Relaxed structures from a DFT study of Ir on Cu's site at the extrinsic stacking fault on (111) in Cu (Fm-3m)

They can include metastable forms and reference structures, such as a clean host or a free molecule. Learned potentials proposed many of the starting structures, and made any amorphous part.

A guest at one site (Cu155Ir), relaxed in r2SCAN:
156
Lattice="7.5852 -4.3793 0 0 8.7586 0 0 0 26.8477" pbc="T T T"
Cu 5.057 -2.92 2.055
Cu 1.264 -0.73 2.055
Cu 3.792 -0.73 2.055
Cu 6.321 -0.73 2.056
Cu 0 1.46 2.055
Cu 2.528 1.46 2.057
Cu 5.057 1.46 2.055
Cu 1.264 3.649 2.055
Cu 3.793 3.649 2.055
Cu 6.321 3.65 2.056
Cu 0 5.839 2.055
Cu 2.528 5.839 2.056
Cu 6.321 -3.648 4.117
Cu 2.528 -1.46 4.118
Cu 5.055 -1.46 4.117
Cu 1.264 0.73 4.116
Cu 3.792 0.73 4.116
Cu 6.32 0.732 4.117
Cu 0 2.92 4.118
Cu 2.528 2.919 4.116
Cu 5.057 2.92 4.118
Cu 1.263 5.108 4.117
Cu 3.794 5.108 4.117
Cu 0.002 7.298 4.117
Cu 6.319 -2.188 6.18
Cu 0 0 6.177
Cu 2.528 -0.001 6.178
Cu 5.057 0 6.177
Cu 7.582 0.001 6.18
Cu 1.264 2.19 6.178
Cu 3.793 2.19 6.178
Cu 6.323 2.191 6.18
Cu 2.528 4.379 6.177
Cu 5.059 4.381 6.18
Cu 1.264 6.566 6.18
Cu 3.792 6.566 6.18
Cu 5.057 -2.92 8.243
Cu 7.581 -2.919 8.237
Cu 3.794 -0.733 8.237
Cu 6.32 -0.729 8.245
Cu 2.528 1.46 8.236
Cu 5.06 1.46 8.237
Cu 1.262 3.653 8.237
Cu 3.795 3.653 8.237
Cu 6.322 3.65 8.245
Cu 0 5.839 8.243
Cu 2.528 5.838 8.245
Cu 1.263 8.025 8.237
Cu 5.06 -1.463 10.312
Cu 7.581 -1.457 10.31
Cu 1.252 0.723 10.288
Cu 3.805 0.723 10.288
Cu 6.325 0.729 10.312
Cu 2.528 2.934 10.288
Cu 5.061 2.922 10.31
Cu 7.582 2.917 10.312
Cu 1.263 5.113 10.312
Cu 3.794 5.113 10.312
Cu 6.317 5.108 10.312
Cu 2.528 7.293 10.31
Cu 5.057 -2.92 12.387
Cu 7.557 -2.92 12.387
Cu 3.806 -0.754 12.387
Cu 6.321 -0.73 12.387
Ir 2.528 1.46 12.387
Cu 5.085 1.46 12.387
Cu 6.321 3.649 12.387
Cu 1.25 3.674 12.387
Cu 3.806 3.674 12.387
Cu 0 5.839 12.387
Cu 2.528 5.839 12.387
Cu 1.25 8.005 12.387
Cu 6.317 -2.188 14.461
Cu 2.528 -0.014 14.485
Cu 5.061 -0.003 14.463
Cu 7.582 0.003 14.461
Cu 1.252 2.197 14.485
Cu 3.805 2.197 14.485
Cu 6.325 2.191 14.461
Cu 2.528 4.385 14.463
Cu 5.06 4.382 14.461
Cu 7.581 4.377 14.463
Cu 1.263 6.565 14.461
Cu 3.794 6.565 14.461
Cu 5.057 -2.92 16.53
Cu 7.581 -2.92 16.536
Cu 3.795 -0.733 16.536
Cu 6.322 -0.731 16.528
Cu 2.528 1.46 16.537
Cu 5.06 1.46 16.536
Cu 6.32 3.649 16.528
Cu 1.263 3.653 16.536
Cu 3.794 3.653 16.536
Cu 0 5.839 16.53
Cu 2.528 5.84 16.528
Cu 1.262 8.026 16.536
Cu 2.528 -1.46 18.596
Cu 5.059 -1.461 18.593
Cu 1.264 0.73 18.595
Cu 3.793 0.73 18.595
Cu 6.323 0.728 18.593
Cu 0 2.919 18.596
Cu 2.528 2.92 18.595
Cu 5.057 2.919 18.596
Cu 7.582 2.918 18.593
Cu 1.264 5.112 18.593
Cu 3.792 5.112 18.593
Cu 6.319 5.107 18.593
Cu 3.794 -2.188 20.656
Cu 6.321 -2.191 20.656
Cu 0 0 20.655
Cu 2.528 0 20.657
Cu 5.057 0 20.655
Cu 1.264 2.189 20.657
Cu 3.792 2.189 20.657
Cu 6.32 2.188 20.656
Cu 0.002 4.38 20.656
Cu 2.528 4.379 20.655
Cu 5.055 4.38 20.656
Cu 1.263 6.57 20.656
Cu 5.057 -2.92 22.718
Cu 1.264 -0.73 22.718
Cu 3.793 -0.73 22.718
Cu 6.321 -0.73 22.717
Cu 0 1.459 22.718
Cu 2.528 1.46 22.716
Cu 5.057 1.459 22.718
Cu 1.264 3.649 22.718
Cu 3.792 3.649 22.718
Cu 6.321 3.649 22.717
Cu 0 5.839 22.718
Cu 2.528 5.839 22.717
Cu 6.321 -3.649 24.779
Cu 2.528 -1.459 24.78
Cu 5.056 -1.46 24.779
Cu 1.265 0.73 24.779
Cu 3.792 0.73 24.779
Cu 6.321 0.73 24.779
Cu 0 2.919 24.78
Cu 2.528 2.919 24.779
Cu 5.056 2.919 24.78
Cu 1.264 5.109 24.779
Cu 3.793 5.109 24.779
Cu 0 7.299 24.779
Cu 3.793 -2.189 26.841
Cu 6.321 -2.19 26.841
Cu 0 0 26.841
Cu 2.528 0.001 26.842
Cu 5.056 0 26.841
Cu 1.265 2.189 26.842
Cu 3.792 2.189 26.842
Cu 6.321 2.189 26.841
Cu 0 4.379 26.841
Cu 2.528 4.379 26.841
Cu 5.056 4.379 26.841
Cu 1.264 6.569 26.841

A guest at one site (Cu155Ir), relaxed in r2SCAN:
156
Lattice="7.5852 -4.3793 0 0 8.7586 0 0 0 26.8477" pbc="T T T"
Cu 7.584 -2.919 2.051
Cu 3.792 -0.73 2.052
Cu 6.321 -0.729 2.054
Cu 2.529 1.46 2.051
Cu 5.058 1.459 2.054
Cu 7.584 1.459 2.054
Cu 1.264 3.649 2.052
Cu 6.321 3.65 2.052
Cu 3.793 3.65 2.054
Cu 2.529 5.839 2.054
Cu 5.056 5.839 2.054
Cu 1.264 8.028 2.051
Cu 6.32 -3.649 4.113
Cu 5.055 -1.459 4.115
Cu 7.584 -1.459 4.113
Cu 1.264 0.73 4.107
Cu 3.793 0.73 4.113
Cu 6.321 0.73 4.121
Cu 2.529 2.92 4.113
Cu 5.059 2.921 4.115
Cu 1.264 5.107 4.115
Cu 3.793 5.109 4.121
Cu 0 7.298 4.113
Cu 2.528 7.298 4.113
Cu 3.788 -2.188 6.181
Cu 6.317 -2.187 6.175
Cu 2.529 0 6.168
Cu 5.053 0.003 6.181
Cu 1.264 2.191 6.168
Cu 3.797 2.192 6.175
Cu 6.325 2.192 6.181
Cu 0 4.374 6.181
Cu 2.529 4.374 6.181
Cu 5.061 4.382 6.181
Cu 7.584 4.379 6.168
Cu 1.264 6.564 6.175
Cu 5.05 -2.914 8.243
Cu 7.571 -2.912 8.216
Cu 3.79 -0.729 8.245
Cu 6.313 -0.726 8.243
Cu 2.542 1.468 8.216
Cu 5.064 1.465 8.243
Cu 1.264 3.647 8.245
Cu 3.801 3.653 8.243
Cu 6.323 3.651 8.245
Cu 0.001 5.83 8.243
Cu 2.528 5.83 8.243
Cu 1.264 8.013 8.216
Cu 5.044 -1.452 10.319
Cu 7.561 -1.438 10.319
Ir 1.264 0.73 10.32
Cu 3.823 0.74 10.319
Cu 6.321 0.73 10.319
Cu 2.553 2.941 10.319
Cu 5.07 2.927 10.319
Cu 7.579 2.888 10.319
Cu 1.264 5.094 10.319
Cu 3.793 5.109 10.319
Cu 6.29 5.119 10.319
Cu 2.535 7.267 10.319
Cu 5.05 -2.914 12.394
Cu 7.571 -2.911 12.42
Cu 3.791 -0.729 12.392
Cu 6.313 -0.726 12.394
Cu 2.542 1.468 12.42
Cu 5.064 1.465 12.394
Cu 1.264 3.647 12.392
Cu 3.8 3.653 12.394
Cu 6.323 3.65 12.392
Cu 0.001 5.831 12.394
Cu 2.527 5.831 12.394
Cu 1.264 8.013 12.42
Cu 3.789 -2.188 14.46
Cu 6.318 -2.188 14.465
Cu 2.529 -0.001 14.472
Cu 5.054 0.002 14.46
Cu 1.264 2.191 14.472
Cu 3.796 2.192 14.465
Cu 6.324 2.192 14.46
Cu 0 4.376 14.46
Cu 2.528 4.376 14.46
Cu 5.06 4.381 14.46
Cu 7.584 4.379 14.472
Cu 1.264 6.565 14.465
Cu 5.054 -2.919 16.53
Cu 1.264 -0.73 16.533
Cu 3.795 -0.731 16.533
Cu 6.319 -0.728 16.53
Cu 0 1.46 16.533
Cu 2.528 1.46 16.533
Cu 5.059 1.461 16.53
Cu 6.319 3.648 16.533
Cu 1.264 3.652 16.533
Cu 3.795 3.651 16.53
Cu 0 5.837 16.53
Cu 2.529 5.837 16.53
Cu 6.32 -3.649 18.591
Cu 2.529 -1.461 18.591
Cu 5.057 -1.46 18.593
Cu 1.264 0.73 18.593
Cu 3.794 0.73 18.591
Cu 6.321 0.73 18.594
Cu -0.001 2.921 18.591
Cu 2.529 2.921 18.591
Cu 5.056 2.919 18.593
Cu 1.264 5.11 18.593
Cu 3.793 5.109 18.594
Cu -0.001 7.298 18.591
Cu 3.793 -2.189 20.654
Cu 6.321 -2.19 20.655
Cu 0 0 20.653
Cu 2.528 0 20.653
Cu 5.056 0 20.654
Cu 1.264 2.189 20.653
Cu 3.792 2.189 20.655
Cu 6.321 2.19 20.654
Cu 0.001 4.379 20.654
Cu 2.528 4.379 20.654
Cu 5.057 4.379 20.654
Cu 1.264 6.569 20.655
Cu 5.057 -2.92 22.715
Cu 1.264 -0.729 22.715
Cu 3.792 -0.729 22.716
Cu 6.322 -0.73 22.715
Cu 0.001 1.459 22.715
Cu 2.527 1.459 22.715
Cu 5.057 1.459 22.715
Cu 1.264 3.649 22.716
Cu 3.792 3.65 22.715
Cu 6.322 3.65 22.716
Cu 0 5.839 22.715
Cu 2.529 5.839 22.715
Cu 6.321 -3.649 24.778
Cu 2.528 -1.46 24.778
Cu 5.056 -1.46 24.776
Cu 1.264 0.73 24.778
Cu 3.793 0.73 24.778
Cu 6.321 0.73 24.778
Cu 0 2.919 24.778
Cu 2.529 2.919 24.778
Cu 5.057 2.92 24.776
Cu 1.264 5.109 24.776
Cu 3.793 5.109 24.778
Cu 0 7.299 24.778
Cu 3.793 -2.189 26.839
Cu 6.32 -2.189 26.839
Cu 0 0 26.839
Cu 2.528 0 26.839
Cu 5.057 0 26.839
Cu 1.264 2.189 26.839
Cu 3.793 2.19 26.839
Cu 6.321 2.19 26.839
Cu 0 4.379 26.839
Cu 2.528 4.379 26.839
Cu 5.057 4.379 26.839
Cu 1.264 6.568 26.839

A guest at one site (Cu155Ir), relaxed in r2SCAN:
156
Lattice="7.5852 -4.3793 0 0 8.7586 0 0 0 26.8477" pbc="T T T"
Cu 1.265 -0.731 2.049
Cu 3.792 -0.731 2.049
Cu 0 1.461 2.049
Cu 2.528 1.46 2.045
Cu 5.057 1.461 2.049
Cu 1.263 3.649 2.049
Cu 3.794 3.649 2.049
Cu 5.057 -2.92 2.056
Cu 6.319 -0.729 2.051
Cu 6.323 3.651 2.051
Cu 0 5.839 2.056
Cu 2.528 5.837 2.051
Cu 6.324 -3.647 4.115
Cu 5.053 -1.458 4.115
Cu 7.58 -1.457 4.111
Cu 1.263 0.729 4.105
Cu 3.793 0.729 4.105
Cu 6.318 0.733 4.115
Cu 2.528 2.921 4.105
Cu 5.062 2.922 4.111
Cu 1.263 5.105 4.115
Cu 3.793 5.105 4.115
Cu 0.004 7.3 4.115
Cu 2.528 7.293 4.111
Cu 6.314 -2.187 6.18
Cu 2.528 -0.018 6.153
Cu 5.059 -0.001 6.179
Cu 7.58 0.004 6.18
Cu 1.248 2.199 6.153
Cu 3.808 2.199 6.153
Cu 6.327 2.192 6.18
Cu 2.528 4.382 6.179
Cu 5.062 4.384 6.18
Cu 7.583 4.378 6.179
Cu 1.263 6.562 6.18
Cu 3.794 6.562 6.18
Ir 2.528 1.46 8.243
Cu 5.057 -2.92 8.25
Cu 7.556 -2.918 8.25
Cu 3.806 -0.755 8.25
Cu 6.319 -0.729 8.251
Cu 5.086 1.461 8.25
Cu 1.249 3.674 8.25
Cu 3.808 3.674 8.25
Cu 6.323 3.65 8.251
Cu 0 5.839 8.25
Cu 2.528 5.837 8.251
Cu 1.251 8.003 8.25
Cu 5.06 -1.463 10.327
Cu 7.58 -1.457 10.328
Cu 1.253 0.723 10.347
Cu 3.804 0.723 10.347
Cu 6.326 0.729 10.327
Cu 2.528 2.932 10.347
Cu 5.062 2.922 10.328
Cu 7.582 2.916 10.327
Cu 1.263 5.114 10.327
Cu 3.794 5.114 10.327
Cu 6.316 5.108 10.327
Cu 2.528 7.293 10.328
Cu 5.057 -2.92 12.395
Cu 7.581 -2.92 12.4
Cu 3.795 -0.733 12.4
Cu 6.321 -0.73 12.393
Cu 2.528 1.46 12.4
Cu 5.06 1.459 12.4
Cu 6.321 3.65 12.393
Cu 1.263 3.653 12.4
Cu 3.794 3.653 12.4
Cu 0 5.839 12.395
Cu 2.528 5.839 12.393
Cu 1.262 8.026 12.4
Cu 6.319 -2.188 14.462
Cu 0 0 14.465
Cu 2.528 0 14.463
Cu 5.057 0 14.465
Cu 7.583 0.001 14.462
Cu 1.264 2.19 14.463
Cu 3.793 2.19 14.463
Cu 6.323 2.191 14.462
Cu 2.528 4.379 14.465
Cu 5.059 4.38 14.462
Cu 1.265 6.566 14.462
Cu 3.792 6.566 14.462
Cu 5.057 -2.92 16.532
Cu 7.584 -2.919 16.528
Cu 3.793 -0.731 16.528
Cu 6.321 -0.73 16.531
Cu 2.528 1.46 16.529
Cu 5.058 1.46 16.528
Cu 1.263 3.65 16.528
Cu 3.794 3.65 16.528
Cu 6.321 3.649 16.531
Cu 0 5.839 16.532
Cu 2.528 5.839 16.531
Cu 1.264 8.028 16.528
Cu 6.322 -3.65 18.59
Cu 2.528 -1.459 18.591
Cu 5.057 -1.459 18.59
Cu 1.264 0.73 18.588
Cu 3.793 0.73 18.588
Cu 6.32 0.73 18.59
Cu 0 2.919 18.591
Cu 2.528 2.92 18.588
Cu 5.057 2.919 18.591
Cu 1.265 5.109 18.59
Cu 3.792 5.109 18.59
Cu 0 7.3 18.59
Cu 3.793 -2.189 20.652
Cu 6.321 -2.19 20.652
Cu 0.001 0.001 20.653
Cu 2.528 0.001 20.651
Cu 5.056 0.001 20.653
Cu 1.265 2.189 20.651
Cu 3.792 2.189 20.651
Cu 6.321 2.189 20.652
Cu 0 4.38 20.652
Cu 2.528 4.378 20.653
Cu 5.056 4.38 20.652
Cu 1.264 6.569 20.652
Cu 5.057 -2.92 22.714
Cu 1.265 -0.73 22.713
Cu 3.792 -0.73 22.713
Cu 6.321 -0.73 22.711
Cu 0 1.46 22.713
Cu 2.528 1.46 22.714
Cu 5.057 1.46 22.713
Cu 1.264 3.649 22.713
Cu 3.793 3.649 22.713
Cu 6.321 3.65 22.711
Cu 0 5.839 22.714
Cu 2.528 5.839 22.711
Cu 6.321 -3.65 24.775
Cu 2.528 -1.46 24.775
Cu 5.057 -1.459 24.775
Cu 1.264 0.73 24.775
Cu 3.792 0.73 24.775
Cu 6.321 0.73 24.775
Cu -0.001 2.92 24.775
Cu 2.528 2.919 24.775
Cu 5.057 2.92 24.775
Cu 1.264 5.109 24.775
Cu 3.792 5.109 24.775
Cu 0 7.299 24.775
Cu 3.793 -2.19 26.837
Cu 6.32 -2.19 26.837
Cu 0 0 26.836
Cu 2.528 0 26.835
Cu 5.056 0 26.836
Cu 1.264 2.19 26.835
Cu 3.793 2.19 26.835
Cu 6.322 2.189 26.837
Cu 0 4.38 26.837
Cu 2.528 4.379 26.836
Cu 5.057 4.38 26.837
Cu 1.263 6.569 26.837

A guest at one site (Cu155Ir), relaxed in r2SCAN:
156
Lattice="7.5852 -4.3793 0 0 8.7586 0 0 0 26.8477" pbc="T T T"
Cu 5.057 -2.92 2.059
Cu 7.556 -2.92 2.059
Cu 3.807 -0.755 2.059
Cu 6.321 -0.73 2.059
Ir 2.528 1.46 2.059
Cu 5.086 1.46 2.059
Cu 6.321 3.649 2.059
Cu 1.25 3.675 2.059
Cu 3.807 3.675 2.059
Cu 0 5.839 2.059
Cu 2.528 5.839 2.059
Cu 1.249 8.003 2.059
Cu 5.062 -1.464 4.13
Cu 7.583 -1.458 4.131
Cu 6.327 0.727 4.13
Cu 5.059 2.921 4.131
Cu 7.58 2.915 4.13
Cu 1.263 5.116 4.13
Cu 3.794 5.116 4.13
Cu 6.315 5.107 4.13
Cu 2.528 7.296 4.131
Cu 1.249 0.721 4.154
Cu 3.808 0.721 4.154
Cu 2.528 2.937 4.154
Cu 3.793 -2.186 6.194
Cu 6.324 -2.192 6.194
Cu 2.528 -0.001 6.203
Cu 5.061 -0.002 6.198
Cu 1.264 2.19 6.203
Cu 3.793 2.19 6.203
Cu 6.318 2.187 6.194
Cu 0.004 4.378 6.194
Cu 2.528 4.384 6.198
Cu 5.053 4.378 6.194
Cu 7.581 4.377 6.198
Cu 1.263 6.573 6.194
Cu 5.057 -2.92 8.253
Cu 1.263 -0.73 8.259
Cu 3.793 -0.73 8.259
Cu 6.323 -0.731 8.258
Cu 0 1.459 8.259
Cu 2.528 1.46 8.263
Cu 5.057 1.459 8.259
Cu 6.319 3.648 8.258
Cu 1.265 3.65 8.259
Cu 3.792 3.65 8.259
Cu 0 5.839 8.253
Cu 2.528 5.841 8.258
Cu 6.321 -3.649 10.324
Cu 2.528 -1.46 10.325
Cu 5.056 -1.46 10.324
Cu 1.264 0.73 10.327
Cu 3.793 0.73 10.327
Cu 6.321 0.731 10.324
Cu 0 2.919 10.325
Cu 2.528 2.92 10.327
Cu 5.057 2.919 10.325
Cu 1.264 5.109 10.324
Cu 3.793 5.109 10.324
Cu 0 7.298 10.324
Cu 5.057 -2.92 12.389
Cu 1.264 -0.73 12.391
Cu 3.793 -0.73 12.391
Cu 6.32 -0.729 12.389
Cu 0 1.46 12.391
Cu 2.528 1.46 12.39
Cu 5.057 1.46 12.391
Cu 1.264 3.65 12.391
Cu 3.793 3.65 12.391
Cu 6.322 3.65 12.389
Cu 0 5.839 12.389
Cu 2.528 5.838 12.389
Cu 3.793 -2.19 14.455
Cu 6.321 -2.19 14.455
Cu 0.001 0.001 14.457
Cu 2.528 0.001 14.456
Cu 5.056 0.001 14.457
Cu 1.265 2.189 14.456
Cu 3.792 2.189 14.456
Cu 6.321 2.189 14.455
Cu 0 4.38 14.455
Cu 2.528 4.378 14.457
Cu 5.057 4.38 14.455
Cu 1.264 6.569 14.455
Cu 5.057 -2.92 16.522
Cu 1.264 -0.73 16.523
Cu 3.792 -0.73 16.523
Cu 6.321 -0.73 16.52
Cu 0 1.46 16.523
Cu 2.528 1.46 16.524
Cu 5.057 1.46 16.523
Cu 1.264 3.649 16.523
Cu 3.793 3.649 16.523
Cu 6.321 3.649 16.52
Cu 0 5.839 16.522
Cu 2.528 5.839 16.52
Cu 6.321 -3.65 18.582
Cu 2.528 -1.46 18.583
Cu 5.057 -1.46 18.582
Cu 1.264 0.73 18.583
Cu 3.793 0.73 18.583
Cu 6.321 0.73 18.582
Cu 0 2.92 18.583
Cu 2.528 2.919 18.583
Cu 5.057 2.92 18.583
Cu 1.264 5.109 18.582
Cu 3.792 5.109 18.582
Cu 0 7.299 18.582
Cu 3.793 -2.19 20.645
Cu 6.321 -2.19 20.645
Cu 0 0 20.644
Cu 2.528 0 20.643
Cu 5.057 0 20.644
Cu 1.264 2.19 20.643
Cu 3.793 2.19 20.643
Cu 6.321 2.189 20.645
Cu 0 4.38 20.645
Cu 2.528 4.379 20.644
Cu 5.056 4.38 20.645
Cu 1.263 6.569 20.645
Cu 5.057 -2.92 22.711
Cu 1.265 -0.731 22.705
Cu 3.792 -0.731 22.705
Cu 6.319 -0.729 22.706
Cu 0 1.461 22.705
Cu 2.528 1.46 22.701
Cu 5.057 1.461 22.705
Cu 1.263 3.649 22.705
Cu 3.793 3.649 22.705
Cu 6.323 3.65 22.706
Cu 0 5.839 22.711
Cu 2.528 5.837 22.706
Cu 6.324 -3.647 24.771
Cu 5.053 -1.458 24.771
Cu 7.581 -1.457 24.768
Cu 1.264 0.729 24.762
Cu 3.793 0.729 24.762
Cu 6.318 0.732 24.771
Cu 2.528 2.92 24.762
Cu 5.061 2.922 24.768
Cu 1.263 5.105 24.771
Cu 3.793 5.105 24.771
Cu 0.004 7.3 24.771
Cu 2.528 7.294 24.768
Cu 6.315 -2.187 26.835
Cu 2.528 -0.017 26.812
Cu 5.059 -0.002 26.834
Cu 7.58 0.004 26.835
Cu 1.249 2.198 26.812
Cu 3.807 2.198 26.812
Cu 6.327 2.192 26.835
Cu 2.528 4.382 26.834
Cu 5.062 4.384 26.835
Cu 7.582 4.378 26.834
Cu 1.263 6.562 26.835
Cu 3.794 6.562 26.835

A guest at one site (Cu155Ir), relaxed in r2SCAN:
156
Lattice="7.5852 -4.3793 0 0 8.7586 0 0 0 26.8477" pbc="T T T"
Cu 5.054 -2.918 2.067
Cu 1.279 -0.738 2.09
Cu 3.799 -0.733 2.066
Cu 6.32 -0.723 2.066
Cu 0 1.477 2.09
Cu 2.531 1.461 2.067
Cu 5.051 1.455 2.066
Cu 3.786 3.647 2.066
Cu 6.306 3.641 2.09
Cu 1.265 3.656 2.066
Cu 0 5.836 2.067
Cu 2.534 5.835 2.066
Cu 6.32 -3.649 4.139
Cu 2.533 -1.462 4.134
Cu 5.061 -1.461 4.13
Cu 1.265 0.73 4.139
Cu 3.789 0.727 4.13
Cu 6.32 0.734 4.13
Cu 0 2.924 4.134
Cu 2.525 2.918 4.13
Cu 5.053 2.917 4.134
Cu 1.265 5.113 4.13
Cu 3.796 5.107 4.13
Cu 0 7.298 4.139
Cu 3.794 -2.191 6.195
Cu 6.322 -2.189 6.196
Cu 0 0 6.2
Cu 2.529 -0.001 6.196
Cu 5.057 0 6.19
Cu 1.263 2.19 6.196
Cu 3.791 2.189 6.195
Cu 6.32 2.19 6.196
Cu 0 4.381 6.195
Cu 2.528 4.379 6.19
Cu 5.057 4.378 6.196
Cu 1.265 6.569 6.196
Cu 5.057 -2.92 8.256
Cu 1.265 -0.73 8.258
Cu 3.793 -0.729 8.255
Cu 6.32 -0.73 8.255
Cu 0 1.46 8.258
Cu 2.528 1.46 8.256
Cu 5.057 1.459 8.255
Cu 1.265 3.65 8.255
Cu 6.321 3.649 8.258
Cu 3.792 3.65 8.255
Cu 0 5.839 8.256
Cu 2.528 5.838 8.255
Cu 6.321 -3.65 10.323
Cu 2.529 -1.46 10.322
Cu 5.056 -1.46 10.322
Cu 1.264 0.73 10.323
Cu 3.792 0.73 10.322
Cu 6.322 0.73 10.322
Cu 0 2.92 10.322
Cu 2.529 2.919 10.322
Cu 5.056 2.919 10.322
Cu 1.264 5.109 10.322
Cu 3.793 5.11 10.322
Cu 0 7.299 10.323
Cu 5.057 -2.92 12.388
Cu 1.264 -0.73 12.388
Cu 3.792 -0.729 12.387
Cu 6.32 -0.731 12.387
Cu 0 1.459 12.388
Cu 2.528 1.46 12.388
Cu 5.058 1.46 12.387
Cu 1.265 3.649 12.387
Cu 6.321 3.65 12.388
Cu 3.793 3.65 12.387
Cu 0 5.839 12.388
Cu 2.527 5.839 12.387
Cu 3.792 -2.189 14.451
Cu 6.321 -2.19 14.454
Cu 0 0 14.455
Cu 2.528 0 14.454
Cu 5.057 0 14.454
Cu 1.265 2.189 14.454
Cu 3.793 2.19 14.451
Cu 6.321 2.189 14.454
Cu 0 4.379 14.451
Cu 2.528 4.379 14.454
Cu 5.057 4.38 14.454
Cu 1.264 6.569 14.454
Cu 5.056 -2.919 16.52
Cu 1.264 -0.73 16.52
Cu 3.792 -0.73 16.519
Cu 6.321 -0.73 16.519
Cu 0 1.46 16.52
Cu 2.529 1.46 16.52
Cu 5.057 1.46 16.519
Cu 1.264 3.649 16.519
Cu 3.793 3.649 16.519
Cu 6.321 3.649 16.52
Cu 0 5.838 16.52
Cu 2.529 5.839 16.519
Cu 6.321 -3.649 18.579
Cu 2.528 -1.46 18.58
Cu 5.057 -1.459 18.581
Cu 1.265 0.73 18.579
Cu 3.793 0.729 18.581
Cu 6.32 0.73 18.581
Cu 0 2.919 18.58
Cu 2.528 2.92 18.581
Cu 5.057 2.92 18.58
Cu 1.265 5.109 18.581
Cu 3.792 5.108 18.581
Cu 0 7.298 18.579
Cu 3.791 -2.189 20.642
Cu 6.32 -2.19 20.641
Cu 0 0 20.637
Cu 2.529 0.001 20.641
Cu 5.057 0 20.647
Cu 1.265 2.189 20.641
Cu 3.794 2.191 20.642
Cu 6.322 2.189 20.641
Cu 0 4.377 20.642
Cu 2.528 4.379 20.647
Cu 5.056 4.38 20.641
Cu 1.264 6.568 20.641
Cu 5.053 -2.917 22.703
Cu 1.265 -0.73 22.698
Cu 3.789 -0.727 22.707
Cu 6.32 -0.734 22.707
Cu 0 1.461 22.698
Cu 2.533 1.462 22.703
Cu 5.061 1.461 22.707
Cu 1.265 3.645 22.707
Cu 6.32 3.649 22.698
Cu 3.796 3.652 22.707
Cu 0 5.834 22.703
Cu 2.525 5.84 22.707
Cu 6.306 -3.641 24.747
Cu 1.279 0.739 24.747
Cu 0 7.282 24.747
Cu 2.531 -1.461 24.77
Cu 5.051 -1.456 24.771
Cu 3.799 0.732 24.771
Cu 6.32 0.723 24.771
Cu 0 2.923 24.77
Cu 2.534 2.924 24.771
Cu 5.054 2.918 24.77
Cu 1.265 5.102 24.771
Cu 3.786 5.112 24.771
Cu 3.793 -2.19 26.842
Cu 6.306 -2.164 26.842
Ir 0 0 26.842
Cu 2.558 0 26.842
Cu 5.057 0 26.842
Cu 1.279 2.215 26.842
Cu 3.793 2.19 26.842
Cu 6.306 2.164 26.842
Cu 0 4.379 26.842
Cu 2.528 4.379 26.842
Cu 5.027 4.379 26.842
Cu 1.279 6.544 26.842
